Relaxed surfaces of MgPt3Al4 (R-3m)

Miller indices refer to the conventional cell with roughly a = 4.3 Å, c = 25.7 Å. A slab's termination, or an adsorbate's site, needn't be the most stable one. Unless it was free, the lattice is the bulk crystal's, which may come from another functional.

A (10-14) slab (16 Al, 4 Mg and 12 Pt atoms), relaxed in r2SCAN:
32
Lattice="4.2622 0 0 0 9.8788 0 0 0 26.4299" pbc="T T F"
Al 0 3.741 7.705
Mg 0 6.649 7.762
Pt 2.131 4.933 7.986
Al 2.131 0.06 8.227
Pt 0 1.373 8.572
Pt 2.131 7.639 8.997
Al 2.131 2.68 9.125
Al 0 8.94 9.685
Al 2.131 5.322 10.413
Pt 0 6.593 10.915
Al 0 1.793 11.047
Pt 2.131 3.109 11.632
Mg 2.131 8.091 11.559
Al 0 4.456 12.269
Pt 0 9.511 12.258
Al 2.131 0.948 12.973
Al 0 7.092 13.457
Al 2.131 3.584 14.161
Pt 2.131 8.407 14.172
Pt 0 4.931 14.798
Mg 0 9.827 14.871
Al 2.131 6.246 15.383
Pt 2.131 1.447 15.515
Al 0 2.718 16.017
Al 2.131 8.979 16.745
Al 0 5.36 17.305
Pt 0 0.401 17.433
Pt 2.131 6.667 17.858
Al 0 7.98 18.203
Pt 0 3.107 18.444
Mg 2.131 1.391 18.668
Al 2.131 4.299 18.724

A (10-11) slab (24 Al, 6 Mg and 18 Pt atoms), relaxed in r2SCAN:
48
Lattice="4.2622 0 0 0 17.3069 0 0 0 25.2809" pbc="T T F"
Mg 0 0.32 6.952
Pt 2.131 0.969 8.254
Al 2.131 3.433 8.295
Pt 0 9.662 8.357
Al 0 12.124 8.352
Al 2.131 15.691 8.788
Al 0 7.043 8.871
Pt 0 4.543 9.108
Pt 2.131 13.199 9.094
Al 2.131 10.621 9.241
Al 0 2.017 9.338
Pt 0 16.707 9.642
Pt 2.131 8.054 9.658
Al 2.131 5.587 10.099
Al 0 14.26 10.124
Mg 2.131 0.531 10.822
Mg 0 9.247 10.834
Al 0 4.106 11.585
Al 2.131 12.756 11.57
Pt 0 1.652 11.912
Pt 2.131 10.318 11.916
Al 2.131 7.622 12.213
Al 0 16.261 12.21
Pt 2.131 5.114 12.64
Pt 0 13.767 12.64
Al 2.131 2.606 13.068
Al 0 11.274 13.07
Pt 0 8.576 13.369
Pt 2.131 17.217 13.365
Al 0 6.122 13.696
Al 2.131 14.779 13.71
Mg 0 0.98 14.447
Mg 2.131 9.697 14.459
Al 2.131 4.641 15.182
Al 0 13.274 15.157
Pt 2.131 2.174 15.623
Pt 0 10.828 15.639
Al 0 8.211 15.943
Al 2.131 16.913 16.04
Pt 0 5.685 16.173
Pt 2.131 14.336 16.186
Al 0 3.185 16.41
Al 2.131 11.844 16.493
Pt 0 0.566 16.924
Al 0 15.411 16.929
Al 2.131 6.795 16.986
Pt 2.131 9.259 17.027
Mg 0 9.908 18.329

A (0001) slab (8 Al, 2 Mg and 6 Pt atoms), relaxed in r2SCAN with the first 6 atoms held:
16
Lattice="4.2622 0 0 -2.1311 3.6911 0 0 0 29.7558" pbc="T T F"
Mg 0 0 12.265
Pt 0 2.461 13.216
Al 2.131 1.23 14.03
Al 0 2.461 15.726
Pt 2.131 1.23 16.548
Al 0 0 17.37
Al 0 0 7.568
Pt 0 2.461 8.027
Al 2.131 1.23 8.803
Al 0 2.461 10.509
Pt 2.131 1.23 11.295
Al 2.131 1.23 19.096
Pt 0 0 19.852
Mg 0 2.461 20.868
Pt 2.131 1.23 21.794
Al 0 0 22.515

A (10-17) slab (16 Al, 4 Mg and 12 Pt atoms), relaxed in r2SCAN with the first 14 atoms held:
32
Lattice="4.2622 0 0 -2.1311 12.1469 0 0 0 24.1982" pbc="T T F"
Pt 2.131 2.752 10.053
Mg 0 4.295 10.247
Pt 2.131 5.838 10.44
Al 0 7.285 10.73
Al 0 10.225 11.263
Pt 2.131 11.677 11.548
Al 2.131 0.983 11.833
Al 2.131 3.923 12.366
Pt 0 5.369 12.656
Mg 2.131 6.913 12.849
Pt 0 8.456 13.043
Al 2.131 9.902 13.333
Al 0 0.695 13.866
Pt 2.131 2.148 14.151
Mg 2.131 1.952 6.915
Pt 0 0.329 7.547
Al 0 11.265 7.582
Pt 0 3.199 7.924
Al 2.131 4.551 8.179
Al 2.131 7.815 8.992
Pt 0 9.185 8.994
Al 2.131 10.589 9.23
Al 0 1.371 9.777
Al 0 3.584 14.355
Al 0 6.573 14.923
Pt 2.131 8.032 15.224
Pt 2.131 10.967 15.534
Al 2.131 0.076 15.579
Mg 0 9.358 16.109
Al 2.131 3.428 16.264
Pt 0 4.737 16.604
Al 2.131 6.11 16.693
